Relaxed structures from a DFT study of the etch step (*O)3Si(CF3) + HCl(g) → (*O)2SiCl(CF3) + *OH (HCl breaking the Si-O back bond) on α-cristobalite SiO2(101) with 4.9 single silanols per nm²

They can include metastable forms, forms that only their symmetry keeps from distorting, and reference structures, such as a clean host or a free molecule. Many lattices were held, and may come from another functional. Learned potentials proposed many of the starting structures, and made any amorphous part.

A slab (1 C, 1 Cl, 3 F, 16 H, 63 O and 32 Si atoms), relaxed in r2SCAN+rVV10 with the first 40 atoms held:
116
Lattice="12.8567 0 0 -2.0524 12.6918 0 0 0 25" pbc="T T F"
H 7.08 2.814 6
H 3.353 5.987 6
H -0.375 9.16 6
H 8.755 12.333 6
H 1.73 0.184 6.474
H 10.859 3.357 6.474
H 7.132 6.53 6.474
H 3.405 9.703 6.474
O 5.86 1.102 7.332
O 2.133 4.275 7.332
O 11.262 7.448 7.332
O 7.535 10.621 7.332
Si 6.589 2.542 7.355
Si 2.862 5.715 7.355
Si -0.866 8.888 7.355
Si 8.264 12.061 7.355
Si 2.254 0.295 7.843
O 9.267 0.518 7.774
Si 11.383 3.467 7.843
O 5.539 3.691 7.774
Si 7.656 6.64 7.843
O 1.812 6.864 7.774
Si 3.929 9.813 7.843
O 10.941 10.037 7.774
O 0 2.816 7.898
O 9.129 5.989 7.898
O 5.402 9.162 7.898
O 1.675 12.335 7.898
Si 5.232 0.017 8.345
O 2.383 1.84 8.29
Si 1.505 3.19 8.345
O 11.512 5.013 8.29
Si 10.634 6.363 8.345
O 7.785 8.186 8.29
Si 6.907 9.536 8.345
O 4.058 11.358 8.29
O 7.806 2.577 8.414
O 4.078 5.75 8.414
O 0.351 8.923 8.414
O 9.481 12.096 8.414
Si 9.108 1.72 8.842
Si 1.653 8.071 8.849
Si 10.776 11.237 8.847
O 10.408 2.678 8.867
Si 5.376 4.89 8.851
O 6.68 5.845 8.868
O 2.957 9.024 8.868
O -0.771 12.186 8.867
O 5.282 0.625 9.842
O 1.534 3.84 9.821
O 10.645 6.995 9.831
O 6.911 10.183 9.824
O 8.931 1.112 10.326
O 5.171 4.284 10.334
O 10.542 10.641 10.326
O 1.475 7.532 10.363
Si 4.675 0.345 11.306
O 0.223 2.1 11.256
Si 0.935 3.551 11.291
O 9.269 5.335 11.316
Si 10.06 6.75 11.316
O 5.664 8.432 11.31
Si 6.372 9.886 11.313
O 1.902 11.587 11.302
O 3.623 1.507 11.671
O -0.118 4.706 11.682
O 9.051 7.943 11.71
O 5.299 11.029 11.742
Si 9.52 1.318 11.819
Si 5.726 4.429 11.848
Si -1.713 10.809 11.817
Si 2.01 7.641 11.882
O -0.244 10.133 11.874
O 10.98 0.668 11.986
O 7.204 3.785 11.981
O 3.505 7.058 12.03
O 9.625 2.879 12.201
O -1.535 12.364 12.207
Si 12.513 1.035 12.343
Si 8.724 4.214 12.336
O 5.852 5.981 12.268
O 5.859 0.383 12.418
O 2.144 3.585 12.365
O 11.274 6.749 12.376
Si 5.052 7.377 12.377
O 2.085 9.179 12.436
O 7.586 9.988 12.36
Si 1.232 10.562 12.354
O 8.491 0.554 12.81
Si 3.415 2.68 12.775
O 4.728 3.626 12.836
Si -0.295 5.87 12.805
O 1.023 6.804 12.833
Si 8.866 9.11 12.828
Si 5.164 12.271 12.763
O 10.182 10.048 12.86
O 12.589 1.64 13.841
O 8.892 4.84 13.829
O 5.299 8.033 13.841
O 1.251 11.342 13.785
H 0.598 1.87 14.2
O 3.055 2.014 14.213
O -0.474 5.272 14.293
O 8.628 8.53 14.313
H 3.382 1.121 14.37
H 2.39 8.721 14.421
H 11.506 4.946 14.52
H 4.643 7.936 14.543
H 7.714 8.326 14.541
H 8.49 4.377 14.568
H 1.046 10.859 14.591
C 5.01 11.626 14.554
F 4 10.727 14.7
F 6.136 11.011 14.98
F 4.755 12.63 15.43
Cl 2.497 8.171 15.585

A slab (1 C, 1 Cl, 3 F, 16 H, 63 O and 32 Si atoms), relaxed in r2SCAN+rVV10 with the first 40 atoms held:
116
Lattice="12.8567 0 0 -2.0524 12.6918 0 0 0 25" pbc="T T F"
H 7.08 2.814 6
H 3.353 5.987 6
H -0.375 9.16 6
H 8.755 12.333 6
H 1.73 0.184 6.474
H 10.859 3.357 6.474
H 7.132 6.53 6.474
H 3.405 9.703 6.474
O 5.86 1.102 7.332
O 2.133 4.275 7.332
O 11.262 7.448 7.332
O 7.535 10.621 7.332
Si 6.589 2.542 7.355
Si 2.862 5.715 7.355
Si -0.866 8.888 7.355
Si 8.264 12.061 7.355
Si 2.254 0.295 7.843
O 9.267 0.518 7.774
Si 11.383 3.467 7.843
O 5.539 3.691 7.774
Si 7.656 6.64 7.843
O 1.812 6.864 7.774
Si 3.929 9.813 7.843
O 10.941 10.037 7.774
O 0 2.816 7.898
O 9.129 5.989 7.898
O 5.402 9.162 7.898
O 1.675 12.335 7.898
Si 5.232 0.017 8.345
O 2.383 1.84 8.29
Si 1.505 3.19 8.345
O 11.512 5.013 8.29
Si 10.634 6.363 8.345
O 7.785 8.186 8.29
Si 6.907 9.536 8.345
O 4.058 11.358 8.29
O 7.806 2.577 8.414
O 4.078 5.75 8.414
O 0.351 8.923 8.414
O 9.481 12.096 8.414
Si 5.376 4.892 8.847
Si 10.78 11.237 8.848
Si 9.105 1.717 8.851
O 10.406 2.675 8.867
O 6.681 5.844 8.868
Si 1.649 8.065 8.851
O 2.954 9.029 8.875
O -0.77 12.191 8.865
O 1.509 3.845 9.817
O 10.636 7.012 9.823
O 6.954 10.165 9.823
O 5.269 0.622 9.854
O 8.909 1.123 10.342
O 5.157 4.296 10.331
O 1.459 7.489 10.344
O 10.589 10.639 10.33
O 5.649 8.346 11.219
Si 4.635 0.412 11.321
O 0.121 2.17 11.274
Si 0.878 3.6 11.283
O 9.261 5.369 11.312
Si 10.036 6.795 11.308
Si 6.31 9.83 11.26
H 4.244 10.645 11.277
O 1.971 11.61 11.38
O 3.529 1.539 11.632
O 5.122 10.903 11.587
O -0.138 4.793 11.654
O 9.012 7.99 11.673
Si 9.479 1.329 11.84
Si 5.72 4.411 11.841
Si -1.717 10.857 11.837
O 7.206 3.782 11.933
Si 2.02 7.637 11.856
O 10.93 0.669 12.026
O 3.498 7.001 11.973
O -0.236 10.214 11.975
O 9.601 2.894 12.214
O -1.559 12.424 12.182
Si 8.712 4.242 12.324
O 5.849 5.946 12.319
Si 5.038 7.334 12.335
O 2.17 9.199 12.278
Si 12.464 1.073 12.357
O 2.091 3.622 12.352
O 11.247 6.821 12.373
O 7.459 9.977 12.377
Si 1.278 10.546 12.407
O 5.781 0.583 12.469
Si 3.356 2.715 12.753
O 4.718 3.588 12.805
Si -0.316 5.943 12.795
O 1.006 6.875 12.841
Si 8.807 9.155 12.797
O 10.097 10.129 12.827
O 8.458 0.573 12.861
Si 7.004 0.323 13.459
O 8.859 4.888 13.81
O 5.261 7.949 13.824
O 12.554 1.658 13.861
O 1.294 11.135 13.916
H 4.994 8.86 13.987
H 0.57 1.814 14.241
O 2.97 2.105 14.203
O -0.499 5.324 14.274
O 8.638 8.561 14.287
H 2.106 11.05 14.424
H 8.467 4.406 14.543
H 11.48 5.002 14.5
H 7.824 8.08 14.472
Cl 4.755 11.276 14.544
F 6.962 2.855 14.619
H 3.649 1.676 14.731
C 6.8 1.543 14.939
F 5.555 1.447 15.496
F 7.679 1.289 15.925

A slab (1 C, 1 Cl, 3 F, 16 H, 63 O and 32 Si atoms), relaxed in r2SCAN+rVV10 with the first 40 atoms held:
116
Lattice="12.8567 0 0 -2.0524 12.6918 0 0 0 25" pbc="T T F"
H 7.08 2.814 6
H 3.353 5.987 6
H -0.375 9.16 6
H 8.755 12.333 6
H 1.73 0.184 6.474
H 10.859 3.357 6.474
H 7.132 6.53 6.474
H 3.405 9.703 6.474
O 5.86 1.102 7.332
O 2.133 4.275 7.332
O 11.262 7.448 7.332
O 7.535 10.621 7.332
Si 6.589 2.542 7.355
Si 2.862 5.715 7.355
Si -0.866 8.888 7.355
Si 8.264 12.061 7.355
Si 2.254 0.295 7.843
O 9.267 0.518 7.774
Si 11.383 3.467 7.843
O 5.539 3.691 7.774
Si 7.656 6.64 7.843
O 1.812 6.864 7.774
Si 3.929 9.813 7.843
O 10.941 10.037 7.774
O 0 2.816 7.898
O 9.129 5.989 7.898
O 5.402 9.162 7.898
O 1.675 12.335 7.898
Si 5.232 0.017 8.345
O 2.383 1.84 8.29
Si 1.505 3.19 8.345
O 11.512 5.013 8.29
Si 10.634 6.363 8.345
O 7.785 8.186 8.29
Si 6.907 9.536 8.345
O 4.058 11.358 8.29
O 7.806 2.577 8.414
O 4.078 5.75 8.414
O 0.351 8.923 8.414
O 9.481 12.096 8.414
Si 9.111 1.723 8.845
O 10.41 2.68 8.865
Si 5.378 4.892 8.854
O 6.679 5.85 8.865
Si 1.649 8.064 8.852
O 2.953 9.02 8.867
Si 10.776 11.236 8.852
O -0.772 12.187 8.867
O 5.258 0.618 9.847
O 1.538 3.841 9.819
O 10.673 7.021 9.814
O 6.887 10.164 9.836
O 8.952 1.147 10.344
O 1.448 7.475 10.341
O 10.529 10.664 10.34
O 5.2 4.308 10.352
O 0.172 2.115 11.23
O 9.181 5.364 11.186
Si 9.991 6.765 11.247
Si 4.603 0.393 11.303
Si 0.891 3.566 11.267
Si 6.289 9.934 11.315
O 1.76 11.678 11.326
O 5.488 8.528 11.355
O 3.601 1.614 11.627
O -0.172 4.73 11.614
O 8.983 7.974 11.589
O 5.287 11.147 11.709
Si 9.483 1.409 11.853
Si 5.696 4.511 11.883
Si 1.928 7.654 11.878
Si 11.078 10.823 11.855
O -0.314 10.161 11.959
O 10.933 0.763 12.111
O 7.172 3.899 12.113
O 3.402 7.026 12.086
O 9.601 2.977 12.2
Si 8.712 4.319 12.338
O 5.806 6.078 12.258
O 2.06 9.215 12.273
O -1.619 12.38 12.261
O 5.776 0.427 12.431
Si 12.492 1.087 12.372
O 2.061 3.623 12.384
O 11.145 6.745 12.378
Si 4.929 7.424 12.403
O 7.485 9.972 12.394
Si 1.192 10.574 12.374
Si -0.399 5.874 12.744
O 8.409 0.679 12.818
Si 3.37 2.751 12.761
O 4.658 3.725 12.844
O 0.882 6.855 12.814
Si 8.778 9.074 12.763
O 10.066 10.049 12.85
Si 5.11 12.362 12.758
O -0.14 1.769 13.832
O 8.935 5.009 13.798
O 5.002 8.002 13.928
O 1.283 11.229 13.855
H 9.837 4.957 14.149
H 0.764 1.729 14.18
O 2.994 2.058 14.185
O -0.773 5.181 14.169
O 8.424 8.341 14.167
H 8.727 7.433 14.291
H 5.865 8.249 14.288
H -0.34 4.35 14.395
H 3.476 1.267 14.451
C 4.987 11.683 14.539
H 1.579 10.637 14.56
F 3.997 10.762 14.674
F 6.127 11.072 14.941
H 3.45 8.301 14.975
F 4.727 12.663 15.436
Cl 2.312 8.366 15.604

A slab (1 C, 1 Cl, 3 F, 16 H, 63 O and 32 Si atoms), relaxed in r2SCAN+rVV10 with the first 40 atoms held:
116
Lattice="12.8567 0 0 -2.0524 12.6918 0 0 0 25" pbc="T T F"
H 7.08 2.814 6
H 3.353 5.987 6
H -0.375 9.16 6
H 8.755 12.333 6
H 1.73 0.184 6.474
H 10.859 3.357 6.474
H 7.132 6.53 6.474
H 3.405 9.703 6.474
O 5.86 1.102 7.332
O 2.133 4.275 7.332
O 11.262 7.448 7.332
O 7.535 10.621 7.332
Si 6.589 2.542 7.355
Si 2.862 5.715 7.355
Si -0.866 8.888 7.355
Si 8.264 12.061 7.355
Si 2.254 0.295 7.843
O 9.267 0.518 7.774
Si 11.383 3.467 7.843
O 5.539 3.691 7.774
Si 7.656 6.64 7.843
O 1.812 6.864 7.774
Si 3.929 9.813 7.843
O 10.941 10.037 7.774
O 0 2.816 7.898
O 9.129 5.989 7.898
O 5.402 9.162 7.898
O 1.675 12.335 7.898
Si 5.232 0.017 8.345
O 2.383 1.84 8.29
Si 1.505 3.19 8.345
O 11.512 5.013 8.29
Si 10.634 6.363 8.345
O 7.785 8.186 8.29
Si 6.907 9.536 8.345
O 4.058 11.358 8.29
O 7.806 2.577 8.414
O 4.078 5.75 8.414
O 0.351 8.923 8.414
O 9.481 12.096 8.414
Si 9.109 1.722 8.846
Si 5.378 4.892 8.849
Si 10.779 11.238 8.848
O 10.41 2.677 8.866
O 6.678 5.851 8.867
Si 1.646 8.065 8.854
O 2.956 9.015 8.867
O -0.771 12.19 8.867
O 5.257 0.636 9.841
O 1.558 3.834 9.821
O 10.666 7.021 9.816
O 6.913 10.126 9.853
O 8.938 1.137 10.342
O 5.194 4.286 10.334
O 1.411 7.501 10.348
O 10.547 10.674 10.34
O 0.199 2.083 11.206
O 9.257 5.329 11.215
Si 4.647 0.337 11.302
Si 0.932 3.526 11.271
Si 10.039 6.746 11.274
Si 6.352 9.888 11.345
O 1.888 11.579 11.292
O 5.521 8.502 11.413
O -0.125 4.68 11.647
O 3.576 1.481 11.698
O 9.02 7.933 11.661
O 5.35 11.107 11.723
Si 9.509 1.37 11.84
Si -1.717 10.819 11.839
Si 5.737 4.453 11.85
O 3.429 6.97 11.945
Si 1.95 7.617 11.87
O -0.252 10.154 11.903
O 10.962 0.702 12.035
O 7.218 3.843 12.022
O 9.647 2.931 12.206
Si 12.506 1.054 12.336
Si 8.745 4.269 12.332
O 5.824 6.01 12.266
O -1.553 12.374 12.272
O 5.838 0.403 12.406
O 2.112 3.538 12.379
O 11.226 6.728 12.367
Si 4.935 7.347 12.383
O 2.089 9.155 12.358
O 7.542 9.914 12.428
Si 1.249 10.537 12.37
O 8.462 0.635 12.835
Si 3.427 2.685 12.774
O 4.729 3.631 12.811
Si -0.348 5.834 12.768
O 0.951 6.794 12.835
Si 8.87 9.063 12.821
O 10.138 10.061 12.845
Si 5.156 12.326 12.757
O -0.19 1.757 13.801
O 8.855 4.919 13.814
O 1.328 11.154 13.862
O 5.029 7.763 13.959
H 1.141 12.086 14.018
H 0.656 1.622 14.245
O 3.182 1.968 14.222
H 9.743 5.033 14.181
O -0.729 5.147 14.19
H 4.736 8.642 14.233
O 8.76 8.42 14.294
H -0.392 4.259 14.355
H 8.201 7.649 14.422
F 4.211 10.448 14.498
C 4.974 11.599 14.52
H 4.119 6.381 14.931
H 3.501 2.444 14.996
F 6.151 11.247 15.071
Cl 3.352 5.465 15.449
F 4.36 12.433 15.379

A slab (1 C, 1 Cl, 3 F, 16 H, 63 O and 32 Si atoms), relaxed in r2SCAN+rVV10 with the first 40 atoms held:
116
Lattice="12.8567 0 0 -2.0524 12.6918 0 0 0 25" pbc="T T F"
H 7.08 2.814 6
H 3.353 5.987 6
H -0.375 9.16 6
H 8.755 12.333 6
H 1.73 0.184 6.474
H 10.859 3.357 6.474
H 7.132 6.53 6.474
H 3.405 9.703 6.474
O 5.86 1.102 7.332
O 2.133 4.275 7.332
O 11.262 7.448 7.332
O 7.535 10.621 7.332
Si 6.589 2.542 7.355
Si 2.862 5.715 7.355
Si -0.866 8.888 7.355
Si 8.264 12.061 7.355
Si 2.254 0.295 7.843
O 9.267 0.518 7.774
Si 11.383 3.467 7.843
O 5.539 3.691 7.774
Si 7.656 6.64 7.843
O 1.812 6.864 7.774
Si 3.929 9.813 7.843
O 10.941 10.037 7.774
O 0 2.816 7.898
O 9.129 5.989 7.898
O 5.402 9.162 7.898
O 1.675 12.335 7.898
Si 5.232 0.017 8.345
O 2.383 1.84 8.29
Si 1.505 3.19 8.345
O 11.512 5.013 8.29
Si 10.634 6.363 8.345
O 7.785 8.186 8.29
Si 6.907 9.536 8.345
O 4.058 11.358 8.29
O 7.806 2.577 8.414
O 4.078 5.75 8.414
O 0.351 8.923 8.414
O 9.481 12.096 8.414
Si 9.11 1.723 8.844
Si 5.38 4.893 8.849
O 10.41 2.678 8.866
O 6.68 5.851 8.864
Si 1.65 8.063 8.856
O 2.953 9.022 8.866
Si 10.775 11.236 8.85
O -0.773 12.186 8.868
O 1.546 3.829 9.824
O 10.681 7.019 9.815
O 6.909 10.182 9.827
O 5.232 0.615 9.854
O 8.936 1.149 10.346
O 5.218 4.291 10.338
O 1.46 7.477 10.349
O 10.514 10.66 10.334
O 0.161 2.103 11.228
O 9.234 5.334 11.196
Si 4.596 0.383 11.323
Si 0.901 3.544 11.271
Si 10.021 6.748 11.255
O 5.496 8.515 11.278
Si 6.299 9.914 11.293
O 1.789 11.649 11.352
O -0.152 4.719 11.615
O 8.995 7.939 11.607
O 3.598 1.595 11.691
O 5.291 11.123 11.694
Si 11.075 10.808 11.845
Si 9.485 1.385 11.851
Si 5.728 4.521 11.858
Si 1.962 7.647 11.882
O -0.32 10.141 11.922
O 10.933 0.726 12.078
O 7.197 3.889 12.102
O 3.439 7.029 12.074
O 9.612 2.945 12.229
O 5.856 6.088 12.204
Si 8.737 4.299 12.345
O 2.066 9.205 12.296
O -1.615 12.362 12.259
O 5.793 0.413 12.433
Si 12.487 1.062 12.358
O 2.06 3.58 12.395
O 11.185 6.745 12.377
Si 4.972 7.431 12.377
O 7.484 9.942 12.385
Si 1.171 10.549 12.382
Si -0.365 5.864 12.745
Si 5.118 12.333 12.738
O 8.424 0.641 12.827
Si 3.404 2.772 12.797
O 4.678 3.764 12.822
O 0.926 6.833 12.826
Si 8.781 9.054 12.764
O 10.064 10.035 12.844
O -0.173 1.742 13.825
O 8.951 4.988 13.807
O 5.106 8.034 13.87
O 1.097 11.143 13.883
H 9.857 4.952 14.152
O -0.741 5.164 14.168
H 5.992 8.196 14.22
O 8.428 8.337 14.178
H 0.672 1.581 14.264
O 3.142 2.153 14.271
H 8.728 7.428 14.305
H -0.331 4.314 14.364
H 1.891 11.128 14.423
C 4.96 11.631 14.515
F 3.872 10.819 14.657
H 3.839 2.272 14.93
F 6.024 10.919 14.917
F 4.793 12.629 15.441
H 6.476 1.955 15.714
Cl 5.823 3.011 16.034

A slab (1 C, 1 Cl, 3 F, 16 H, 63 O and 32 Si atoms), relaxed in r2SCAN+rVV10 with the first 40 atoms held:
116
Lattice="12.8567 0 0 -2.0524 12.6918 0 0 0 25" pbc="T T F"
H 7.08 2.814 6
H 3.353 5.987 6
H -0.375 9.16 6
H 8.755 12.333 6
H 1.73 0.184 6.474
H 10.859 3.357 6.474
H 7.132 6.53 6.474
H 3.405 9.703 6.474
O 5.86 1.102 7.332
O 2.133 4.275 7.332
O 11.262 7.448 7.332
O 7.535 10.621 7.332
Si 6.589 2.542 7.355
Si 2.862 5.715 7.355
Si -0.866 8.888 7.355
Si 8.264 12.061 7.355
Si 2.254 0.295 7.843
O 9.267 0.518 7.774
Si 11.383 3.467 7.843
O 5.539 3.691 7.774
Si 7.656 6.64 7.843
O 1.812 6.864 7.774
Si 3.929 9.813 7.843
O 10.941 10.037 7.774
O 0 2.816 7.898
O 9.129 5.989 7.898
O 5.402 9.162 7.898
O 1.675 12.335 7.898
Si 5.232 0.017 8.345
O 2.383 1.84 8.29
Si 1.505 3.19 8.345
O 11.512 5.013 8.29
Si 10.634 6.363 8.345
O 7.785 8.186 8.29
Si 6.907 9.536 8.345
O 4.058 11.358 8.29
O 7.806 2.577 8.414
O 4.078 5.75 8.414
O 0.351 8.923 8.414
O 9.481 12.096 8.414
Si 9.111 1.723 8.845
Si 10.775 11.236 8.85
O 10.41 2.68 8.866
Si 5.378 4.891 8.855
O 6.68 5.848 8.865
Si 1.649 8.064 8.856
O 2.954 9.021 8.866
O -0.772 12.186 8.868
O 1.539 3.848 9.812
O 10.68 7.015 9.816
O 6.904 10.173 9.831
O 5.247 0.619 9.852
O 8.952 1.147 10.347
O 5.201 4.296 10.348
O 10.51 10.661 10.333
O 1.453 7.49 10.354
O 0.186 2.103 11.219
O 9.226 5.33 11.193
Si 4.605 0.36 11.312
Si 0.901 3.556 11.258
Si 10.016 6.743 11.255
O 5.525 8.479 11.29
Si 6.304 9.893 11.3
O 1.798 11.625 11.303
O -0.165 4.715 11.615
O 8.993 7.937 11.606
O 3.596 1.56 11.691
O 5.281 11.087 11.709
Si 11.075 10.812 11.843
Si 9.491 1.383 11.856
Si 5.707 4.491 11.878
Si 1.951 7.648 11.889
O -0.317 10.146 11.911
O 10.947 0.748 12.103
O 7.188 3.881 12.096
O 3.43 7.033 12.073
O 9.6 2.944 12.238
Si 8.725 4.298 12.343
O 5.818 6.052 12.261
O 2.054 9.202 12.327
O -1.612 12.366 12.254
O 5.788 0.378 12.438
Si 12.506 1.076 12.363
O 2.083 3.619 12.355
O 11.176 6.739 12.381
Si 4.963 7.418 12.393
O 7.494 9.941 12.387
Si 1.175 10.557 12.363
Si -0.375 5.858 12.748
Si 5.123 12.31 12.742
O 8.428 0.617 12.811
Si 3.373 2.744 12.782
O 4.684 3.688 12.841
O 0.916 6.828 12.827
Si 8.79 9.051 12.766
O 10.072 10.033 12.844
O -0.123 1.766 13.82
O 8.934 4.997 13.801
O 1.123 11.228 13.834
O 5.08 8.045 13.879
H 0.787 1.742 14.157
O 2.933 2.153 14.227
H 9.836 4.955 14.152
O -0.749 5.156 14.17
H 5.961 8.211 14.238
O 8.447 8.332 14.18
H 8.723 7.414 14.291
H -0.353 4.298 14.359
H 1.826 11.053 14.466
C 5.007 11.634 14.534
H 3.478 1.536 14.732
F 3.897 10.876 14.759
F 6.061 10.886 14.898
F 4.939 12.665 15.439
H 5.288 0.204 16.493
Cl 4.02 0.285 16.683

A slab (1 C, 1 Cl, 3 F, 16 H, 63 O and 32 Si atoms), relaxed in r2SCAN+rVV10 with the first 40 atoms held:
116
Lattice="12.8567 0 0 -2.0524 12.6918 0 0 0 25" pbc="T T F"
H 7.08 2.814 6
H 3.353 5.987 6
H -0.375 9.16 6
H 8.755 12.333 6
H 1.73 0.184 6.474
H 10.859 3.357 6.474
H 7.132 6.53 6.474
H 3.405 9.703 6.474
O 5.86 1.102 7.332
O 2.133 4.275 7.332
O 11.262 7.448 7.332
O 7.535 10.621 7.332
Si 6.589 2.542 7.355
Si 2.862 5.715 7.355
Si -0.866 8.888 7.355
Si 8.264 12.061 7.355
Si 2.254 0.295 7.843
O 9.267 0.518 7.774
Si 11.383 3.467 7.843
O 5.539 3.691 7.774
Si 7.656 6.64 7.843
O 1.812 6.864 7.774
Si 3.929 9.813 7.843
O 10.941 10.037 7.774
O 0 2.816 7.898
O 9.129 5.989 7.898
O 5.402 9.162 7.898
O 1.675 12.335 7.898
Si 5.232 0.017 8.345
O 2.383 1.84 8.29
Si 1.505 3.19 8.345
O 11.512 5.013 8.29
Si 10.634 6.363 8.345
O 7.785 8.186 8.29
Si 6.907 9.536 8.345
O 4.058 11.358 8.29
O 7.806 2.577 8.414
O 4.078 5.75 8.414
O 0.351 8.923 8.414
O 9.481 12.096 8.414
Si 5.378 4.893 8.847
Si 9.106 1.72 8.852
O 10.408 2.672 8.87
O 6.679 5.85 8.862
Si 1.65 8.064 8.856
O 2.952 9.024 8.863
Si 10.779 11.237 8.853
O -0.771 12.191 8.864
O 1.517 3.862 9.806
O 10.652 7.044 9.807
O 6.964 10.148 9.826
O 5.268 0.615 9.859
O 5.193 4.287 10.329
O 10.566 10.675 10.35
O 8.898 1.128 10.356
O 1.463 7.49 10.352
H 5.426 11.992 10.671
O 0.027 2.238 11.218
Si 0.815 3.654 11.237
O 9.091 5.496 11.211
Si 9.941 6.874 11.241
Si 4.566 0.504 11.316
Si 6.227 10.034 11.259
O 5.234 11.325 11.342
O 5.378 8.667 11.38
O 1.754 11.779 11.409
O 3.543 1.739 11.544
O -0.204 4.87 11.538
O 8.966 8.12 11.552
Si 9.405 1.476 11.868
Si 5.657 4.583 11.853
Si 1.914 7.72 11.895
Si 11.045 10.925 11.879
O 9.547 3.064 12.089
O 7.124 3.966 12.135
O 5.782 6.167 12.117
O -0.346 10.302 12.101
O 10.846 0.831 12.163
O 3.377 7.102 12.166
O 2.025 9.291 12.246
O -1.685 12.502 12.207
Si 8.664 4.401 12.33
Si 12.407 1.189 12.367
O 1.966 3.688 12.369
O 11.094 6.845 12.378
Si 4.92 7.502 12.422
O 7.382 10.089 12.388
Si 1.19 10.657 12.444
O 5.689 0.682 12.48
Si 3.307 2.853 12.715
Si -0.443 5.968 12.712
Si 8.697 9.209 12.731
O 4.582 3.845 12.81
O 0.833 6.953 12.828
O 8.342 0.828 12.901
O 9.978 10.192 12.851
Si 6.911 0.4 13.475
O -0.186 1.865 13.824
O 8.931 5.017 13.81
O 5.128 7.982 13.951
O 1.302 11.211 13.963
O 2.95 2.163 14.139
H 9.85 4.994 14.12
O -0.816 5.211 14.106
O 8.331 8.449 14.123
H 0.719 1.799 14.165
H 6.034 8.164 14.237
H -0.399 4.359 14.286
H 8.749 7.599 14.304
Cl 4.793 11.243 14.326
H 2.123 11.041 14.437
H 3.643 1.729 14.649
F 6.649 2.831 14.768
C 6.604 1.509 15.014
F 5.348 1.259 15.534
F 7.474 1.262 16.009

A slab (1 C, 1 Cl, 3 F, 16 H, 63 O and 32 Si atoms), relaxed in r2SCAN+rVV10 with the first 40 atoms held:
116
Lattice="12.8567 0 0 -2.0524 12.6918 0 0 0 25" pbc="T T F"
H 7.08 2.814 6
H 3.353 5.987 6
H -0.375 9.16 6
H 8.755 12.333 6
H 1.73 0.184 6.474
H 10.859 3.357 6.474
H 7.132 6.53 6.474
H 3.405 9.703 6.474
O 5.86 1.102 7.332
O 2.133 4.275 7.332
O 11.262 7.448 7.332
O 7.535 10.621 7.332
Si 6.589 2.542 7.355
Si 2.862 5.715 7.355
Si -0.866 8.888 7.355
Si 8.264 12.061 7.355
Si 2.254 0.295 7.843
O 9.267 0.518 7.774
Si 11.383 3.467 7.843
O 5.539 3.691 7.774
Si 7.656 6.64 7.843
O 1.812 6.864 7.774
Si 3.929 9.813 7.843
O 10.941 10.037 7.774
O 0 2.816 7.898
O 9.129 5.989 7.898
O 5.402 9.162 7.898
O 1.675 12.335 7.898
Si 5.232 0.017 8.345
O 2.383 1.84 8.29
Si 1.505 3.19 8.345
O 11.512 5.013 8.29
Si 10.634 6.363 8.345
O 7.785 8.186 8.29
Si 6.907 9.536 8.345
O 4.058 11.358 8.29
O 7.806 2.577 8.414
O 4.078 5.75 8.414
O 0.351 8.923 8.414
O 9.481 12.096 8.414
Si 5.378 4.892 8.849
Si 9.106 1.718 8.855
O 10.408 2.675 8.864
O 6.68 5.847 8.865
Si 1.65 8.064 8.854
O 2.953 9.025 8.874
Si 10.779 11.238 8.851
O -0.77 12.189 8.867
O 1.522 3.851 9.812
O 10.656 7.031 9.813
O 6.943 10.15 9.828
O 5.236 0.623 9.854
O 5.174 4.291 10.334
O 1.455 7.481 10.347
O 10.569 10.666 10.344
O 8.926 1.151 10.36
O 0.068 2.179 11.219
Si 0.835 3.605 11.244
O 9.144 5.419 11.203
Si 9.962 6.818 11.25
Si 6.217 9.88 11.242
Si 4.588 0.455 11.321
O 5.535 8.407 11.259
O 5.049 10.997 11.438
O 1.89 11.668 11.43
H 4.157 10.63 11.475
O 3.481 1.604 11.589
O -0.195 4.805 11.566
O 8.963 8.042 11.579
Si 9.434 1.424 11.872
Si 5.677 4.467 11.864
Si 1.938 7.659 11.885
Si 11.061 10.884 11.872
O 7.162 3.861 12.055
O 3.407 7.033 12.099
O -0.317 10.259 12.055
O 10.877 0.771 12.151
O 9.587 3.002 12.182
O -1.653 12.45 12.239
Si 8.683 4.337 12.323
O 5.789 6.015 12.283
O 2.067 9.228 12.269
Si 12.432 1.139 12.371
O 2 3.642 12.364
O 11.122 6.801 12.38
Si 4.956 7.391 12.393
O 7.374 10.028 12.364
Si 1.209 10.59 12.449
O 5.716 0.671 12.475
Si 3.299 2.755 12.731
Si -0.423 5.917 12.727
Si 8.698 9.163 12.727
O 4.633 3.664 12.803
O 0.867 6.892 12.825
O 9.99 10.138 12.83
O 8.376 0.722 12.882
Si 6.931 0.421 13.488
O -0.175 1.83 13.825
O 8.874 5.009 13.793
O 5.097 8.043 13.866
O 1.264 11.144 13.969
O -0.785 5.181 14.134
O 8.334 8.437 14.137
H 0.725 1.759 14.178
O 2.913 2.113 14.172
H 9.768 4.957 14.161
H 5.991 8.224 14.187
H -0.398 4.312 14.298
H 8.71 7.565 14.305
H 2.105 11.075 14.435
Cl 4.734 11.313 14.436
H 3.608 1.716 14.708
F 6.826 2.909 14.725
C 6.684 1.6 14.989
F 5.415 1.447 15.51
F 7.535 1.31 15.992
